Relaxed structures from a DFT study of gaseous BEt2; name: diethylboron

They can include metastable forms and fragments. An ion may have rearranged or come apart. Learned potentials proposed many of the starting structures.

The neutral form of BEt2 (1 B, 4 C and 10 H atoms, doublet), relaxed in ωB97X-D3(BJ):
15
pbc="F F F"
B -0.175 -0.144 0.146
C -0.991 1.961 1.542
C 0.03 1.337 0.584
H -1.083 1.365 2.463
H -1.991 2.002 1.081
H -0.712 2.988 1.827
H 1.036 1.325 1.056
H 0.161 1.966 -0.319
C 0.427 -2.423 -1.072
C 0.511 -0.893 -1.034
H -0.62 -2.761 -1.045
H 0.895 -2.837 -1.98
H 0.934 -2.869 -0.202
H 1.563 -0.553 -1.116
H 0.015 -0.463 -1.931

The cation of BEt2 (1 B, 4 C and 10 H atoms, charge +1, singlet), relaxed in ωB97X-D3(BJ):
15
pbc="F F F"
B 0.397 0.365 -0.385
C -1.034 1.501 1.386
C 0.299 1.479 0.589
H -1.164 0.582 1.975
H -1.899 1.621 0.718
H -1.016 2.352 2.079
H 1.176 1.394 1.264
H 0.449 2.42 0.02
C 0.317 -2.161 -0.69
C 0.481 -0.762 -1.346
H -0.663 -2.262 -0.201
H 0.39 -2.927 -1.472
H 1.106 -2.35 0.052
H 1.455 -0.669 -1.869
H -0.294 -0.582 -2.121

The anion of BEt2 (1 B, 4 C and 10 H atoms, charge -1, singlet), relaxed in ωB97X-D3(BJ):
15
pbc="F F F"
B -0.142 0.086 -0.569
C 2.381 -0.711 -1.072
C 1.256 -0.487 -0.055
H 2.035 -1.371 -1.886
H 3.289 -1.159 -0.62
H 2.67 0.243 -1.545
H 1.63 0.153 0.78
H 0.994 -1.461 0.422
C -2.554 0.805 0.391
C -1.1 0.404 0.667
H -2.588 1.678 -0.282
H -3.116 1.052 1.314
H -3.088 -0.01 -0.127
H -1.08 -0.458 1.377
H -0.587 1.235 1.206
